Relaxed surfaces of Hf5Ge3 (I4/mcm)

Miller indices refer to the conventional cell with roughly a = 10.7 Å, c = 5.4 Å. A slab's termination, or an adsorbate's site, needn't be the most stable one. Unless it was free, the lattice is the bulk crystal's, which may come from another functional.

A (101) slab (18 Ge and 30 Hf atoms), relaxed in r2SCAN:
48
Lattice="7.9401 0 0 0.9224 7.8863 0 0 0 28.6898" pbc="T T F"
Hf 1.73 4.712 7.76
Ge 6.206 0.857 8.138
Ge 2.288 2.137 8.125
Hf 6.934 6.053 8.219
Hf 4.798 3.216 8.292
Hf 1.737 7.678 8.501
Ge 3.929 5.869 8.803
Hf 7.677 2.941 9.211
Hf 3.876 0.468 9.732
Ge 8.537 5.368 10.342
Hf 2.786 3.616 10.606
Ge 1.364 1.261 10.734
Hf 5.814 5.19 10.683
Hf 6.735 0.096 10.919
Ge 5.313 2.477 11.172
Hf 2.821 6.531 11.527
Hf 7.863 3.03 12.352
Ge 5.351 7.078 12.696
Hf 3.002 1.576 12.977
Ge 0.463 0.425 13.136
Hf 4.902 4.373 13.149
Hf 7.891 5.929 13.283
Ge 2.152 4.22 13.547
Hf 5.85 1.212 13.997
Hf 3.013 6.674 14.693
Ge 6.711 3.666 15.143
Hf 0.972 1.957 15.407
Hf 3.96 3.514 15.541
Ge 8.4 7.461 15.554
Hf 5.86 6.31 15.713
Ge 3.512 0.808 15.994
Hf 1 4.857 16.338
Hf 6.041 1.355 17.163
Ge 3.549 5.409 17.518
Hf 2.128 7.79 17.771
Hf 3.049 2.697 18.007
Ge 7.499 6.625 17.956
Hf 6.076 4.27 18.084
Ge 0.325 2.519 18.348
Hf 4.987 7.418 18.958
Hf 1.186 4.945 19.479
Ge 4.934 2.017 19.887
Hf 7.126 0.209 20.189
Hf 4.065 4.671 20.398
Hf 1.928 1.834 20.471
Ge 6.575 5.749 20.565
Ge 2.657 7.03 20.552
Hf 7.132 3.175 20.93

A (001) slab (24 Ge and 40 Hf atoms), relaxed in r2SCAN:
64
Lattice="10.5566 0 0 0 10.5566 0 0 0 25.825" pbc="T T F"
Ge 0 0 7.486
Hf 0 5.278 7.565
Hf 8.291 0.775 8.816
Hf 0.739 2.307 8.774
Hf 9.817 8.249 8.774
Hf 2.265 9.781 8.816
Ge 3.517 1.805 8.921
Ge 8.786 3.532 8.882
Ge 1.77 7.025 8.882
Ge 7.04 8.752 8.921
Hf 6.093 2.962 9.073
Hf 2.859 4.462 9.128
Hf 7.698 6.094 9.128
Hf 4.464 7.594 9.073
Hf 5.278 0 9.886
Ge 0 0 10.135
Ge 5.278 5.278 10.105
Hf 0 5.278 10.218
Hf 2.296 0.848 11.47
Ge 6.97 1.665 11.519
Hf 9.708 2.28 11.482
Hf 0.849 8.276 11.482
Ge 3.587 8.891 11.519
Hf 8.261 9.709 11.47
Hf 4.462 3.006 11.638
Hf 6.094 7.55 11.638
Ge 1.71 3.574 11.671
Hf 7.544 4.435 11.664
Hf 3.013 6.122 11.664
Ge 8.846 6.982 11.671
Ge 0 0 12.843
Hf 5.278 0 12.851
Hf 0 5.278 12.974
Ge 5.278 5.278 12.982
Hf 8.291 0.844 14.161
Ge 3.568 1.704 14.154
Hf 0.816 2.272 14.187
Hf 9.74 8.284 14.187
Ge 6.989 8.852 14.154
Hf 2.265 9.713 14.161
Hf 6.127 2.998 14.343
Ge 8.865 3.613 14.306
Ge 1.692 6.943 14.306
Hf 4.43 7.558 14.343
Hf 2.982 4.43 14.355
Hf 7.574 6.126 14.355
Hf 5.278 0 15.607
Ge 0 0 15.72
Ge 5.278 5.278 15.69
Hf 0 5.278 15.939
Hf 2.419 0.816 16.697
Hf 8.137 9.741 16.697
Hf 9.742 2.316 16.752
Hf 0.815 8.24 16.752
Ge 7.048 1.747 16.943
Ge 1.762 3.473 16.904
Ge 8.795 7.083 16.904
Ge 3.508 8.81 16.943
Hf 7.544 4.503 17.009
Hf 3.013 6.053 17.009
Hf 4.539 2.971 17.051
Hf 6.018 7.586 17.051
Hf 5.278 0 18.26
Ge 5.278 5.278 18.339

A (112) slab (30 Ge and 50 Hf atoms), relaxed in r2SCAN:
80
Lattice="7.9401 0 0 0 14.9293 0 0 0 28.7601" pbc="T T F"
Hf 3.928 13.976 7.75
Ge 1.378 14.849 7.962
Ge 5.363 1.225 8.271
Hf 6.853 13.82 8.609
Hf 7.912 2.085 8.954
Ge 7.642 11.199 9.116
Hf 4.927 11.373 9.117
Hf 5.152 3.761 9.18
Hf 7.895 5.106 9.17
Hf 1.982 12.687 9.705
Ge 2.147 3.693 9.783
Hf 1.927 9.672 9.753
Hf 3.019 1.046 9.97
Hf 2.989 6.34 10.197
Ge 0.503 7.437 10.341
Ge 4.389 8.703 10.603
Ge 4.439 13.609 10.642
Ge 0.505 14.869 10.589
Hf 5.889 1.004 11.103
Hf 5.901 6.361 11.072
Hf 6.968 9.579 11.322
Ge 6.734 3.684 11.41
Hf 6.949 12.67 11.548
Hf 4.015 3.733 11.779
Hf 3.976 11.147 11.784
Hf 1.001 2.189 12.158
Hf 0.962 5.259 12.234
Ge 1.221 11.158 12.319
Hf 2.03 8.478 12.569
Hf 2.082 13.86 12.628
Ge 3.526 1.296 13.083
Ge 3.506 6.145 13.126
Ge 7.463 7.458 13.097
Ge 7.497 14.911 13.111
Hf 4.927 8.49 13.603
Hf 4.944 13.879 13.649
Ge 5.788 11.178 13.924
Hf 6.066 2.21 13.988
Hf 6.028 5.252 14.054
Hf 3.049 3.718 14.361
Hf 3.046 11.211 14.399
Hf 0.067 9.677 14.706
Ge 0.308 3.751 14.836
Hf 0.029 12.719 14.772
Hf 1.151 1.05 15.111
Hf 1.169 6.44 15.157
Ge 6.538 0.019 15.65
Ge 2.589 8.784 15.634
Ge 6.572 7.471 15.663
Ge 2.569 13.633 15.677
Hf 4.014 1.069 16.132
Hf 4.065 6.452 16.191
Ge 4.874 3.771 16.441
Hf 5.133 9.67 16.526
Hf 5.094 12.74 16.602
Hf 2.119 3.782 16.976
Hf 2.08 11.196 16.981
Hf 7.086 2.259 17.212
Ge 7.301 11.245 17.35
Hf 7.067 5.35 17.438
Hf 0.195 8.568 17.688
Hf 0.206 13.925 17.657
Ge 1.657 1.32 18.118
Ge 5.59 0.06 18.171
Ge 1.706 6.226 18.157
Ge 5.593 7.493 18.419
Hf 3.107 8.589 18.563
Hf 3.076 13.884 18.79
Hf 4.168 5.257 19.007
Ge 3.949 11.236 18.977
Hf 4.113 2.243 19.055
Hf 1.168 3.557 19.643
Ge 6.393 3.73 19.644
Hf 6.14 9.824 19.59
Hf 0.944 11.168 19.58
Hf 6.123 12.845 19.806
Hf 7.182 1.11 20.151
Ge 0.732 13.705 20.489
Ge 4.717 0.08 20.799
Hf 2.167 0.954 21.01

A (111) slab (30 Ge and 50 Hf atoms), relaxed in r2SCAN:
80
Lattice="11.8633 0 0 -2.4694 11.6034 0 0 0 25.9546" pbc="T T F"
Ge 8.55 0.923 7.766
Ge 5.339 5.236 8.32
Hf 8.034 6.022 8.317
Ge 4.378 1.214 8.421
Hf 9.834 8.346 8.393
Ge -1.841 11.121 8.439
Hf 10.9 1.956 8.52
Hf -0.654 5.351 8.493
Hf 2.63 6.299 8.509
Hf 4.165 10.82 8.488
Hf 6.705 2.756 8.703
Hf 0.758 10.346 8.941
Ge 1.358 3.688 8.994
Hf 5.503 7.936 9.073
Hf 7.361 10.455 9.086
Ge 0.326 7.7 9.691
Ge 9.092 3.926 9.756
Hf 3.983 3.52 10.094
Hf 2 1.233 10.238
Ge 7.869 8.06 10.51
Hf 2.799 8.698 10.543
Hf 8.552 1.321 10.651
Hf 5.416 0.403 10.77
Ge 11.225 0.513 10.822
Ge 4.12 6.236 10.751
Hf 10.017 6.319 10.827
Hf 6.75 5.485 10.942
Ge 5.08 10.292 11.03
Hf -1.782 9.727 11.063
Hf 1.431 5.627 11.205
Hf -0.539 3.281 11.315
Ge 6.228 2.863 11.777
Ge 0.708 10.723 11.848
Hf 5.536 7.95 12.46
Ge 1.949 3.233 12.583
Hf 7.377 10.391 12.556
Hf 0.193 8.098 12.758
Hf 4.076 1.498 12.911
Hf 8.596 3.989 12.858
Ge 2.867 7.261 12.937
Ge 9.989 1.539 13.017
Hf 8.781 7.302 13.044
Hf 4.26 4.812 13.097
Hf 0.8 0.702 13.197
Ge -0.956 5.567 13.371
Hf 3.01 10.012 13.398
Hf 7.32 0.851 13.495
Ge 9.679 9.681 14.107
Ge 6.628 5.937 14.177
Hf 1.532 5.52 14.64
Hf -0.438 3.173 14.75
Ge 5.307 10.112 14.925
Hf 0.305 10.677 14.891
Hf 6.106 3.315 15.013
Hf 2.839 2.481 15.128
Ge 1.631 8.287 15.132
Ge 8.736 2.564 15.203
Hf 7.44 8.398 15.185
Hf 4.304 7.479 15.303
Hf 10.058 0.103 15.412
Ge 4.987 0.74 15.444
Hf -1.007 7.568 15.716
Hf 8.873 5.28 15.86
Ge 3.764 4.874 16.199
Ge 0.666 1.101 16.264
Hf 7.353 0.864 16.881
Hf 3.026 9.949 16.868
Ge -0.365 5.112 16.961
Hf 9.628 10.058 17.014
Hf 6.151 6.045 17.252
Hf 10.227 2.502 17.446
Hf 1.956 6.844 17.434
Hf 1.647 3.45 17.461
Ge 8.478 7.586 17.533
Ge 0.364 9.283 17.516
Hf 6.222 9.584 17.466
Hf 3.022 0.454 17.562
Hf 4.822 2.778 17.638
Ge 7.517 3.565 17.635
Ge 4.306 7.877 18.188

A (411) slab (30 Ge and 50 Hf atoms), relaxed in r2SCAN:
80
Lattice="11.0288 0 0 1.0679 11.8151 0 0 0 25.5963" pbc="T T F"
Ge 8.091 6.66 7.514
Hf 7.681 0.497 7.641
Hf 3.11 8.437 7.713
Ge 11.478 9.322 7.786
Hf 5.495 5.496 8.061
Hf 5.811 11.076 8.118
Ge 2.93 1.639 8.211
Hf 0.798 3.813 8.169
Hf 8.373 4.07 8.192
Ge 10.072 1.647 8.271
Hf 8.603 9.273 8.349
Hf 2.293 11.336 8.364
Ge 5.984 8.248 8.461
Ge 2.48 6.004 8.572
Hf 5.691 2.333 8.671
Hf 10.589 6.714 8.729
Hf 3.598 3.729 9.902
Ge 4.054 9.698 9.881
Hf 10.551 11.176 9.87
Ge 6.533 0.112 10.08
Hf 7.728 6.742 10.325
Hf 1.515 8.466 10.293
Hf 0.745 1.98 10.437
Ge 6.221 4.413 10.469
Ge 9.879 4.547 10.486
Hf 4.372 6.991 10.494
Hf 8.319 2.227 10.597
Hf 3.539 0.448 10.703
Ge 9.521 8.838 10.918
Hf 1.522 5.147 11.034
Hf 6.539 9.552 11.099
Ge 2.071 11.088 11.097
Hf 5.545 2.245 12.125
Ge 10.021 0.707 12.23
Hf 10.552 6.613 12.178
Ge 2.567 2.943 12.361
Hf 8.577 11.323 12.602
Hf 7.772 4.848 12.728
Hf 3.77 9.559 12.687
Ge 2.182 7.255 12.783
Ge 5.93 7.4 12.813
Hf 4.342 5.096 12.909
Hf 11.369 9.807 12.868
Hf 10.565 3.331 12.994
Ge 5.545 11.711 13.235
Ge 8.052 2.132 13.366
Hf 8.589 8.042 13.418
Hf 1.499 0.595 13.471
Ge 6.042 3.567 14.499
Hf 1.574 5.103 14.497
Hf 6.59 9.508 14.562
Ge 9.62 5.817 14.678
Hf 3.505 2.392 14.894
Hf 9.754 0.613 14.999
Hf 3.741 7.664 15.102
Ge 9.262 10.108 15.11
Ge 1.891 10.242 15.128
Hf 6.299 0.859 15.159
Hf 6.597 6.189 15.303
Hf 11.413 7.913 15.271
Ge 0.511 2.728 15.516
Hf 8.591 3.479 15.727
Ge 4.058 4.956 15.715
Hf 4.514 10.926 15.694
Hf 1.353 0.506 16.925
Hf 8.552 7.94 16.868
Ge 5.632 8.651 17.025
Ge 2.128 6.407 17.135
Hf 5.82 3.318 17.232
Hf 10.539 5.382 17.247
Ge 8.002 1.193 17.325
Ge 4.115 1.201 17.385
Hf 10.768 10.585 17.404
Hf 7.315 10.842 17.427
Hf 2.302 3.578 17.478
Hf 2.617 9.159 17.536
Ge 7.664 5.332 17.81
Hf 5.002 6.218 17.883
Hf 10.393 2.343 17.955
Ge 11.05 7.995 18.082
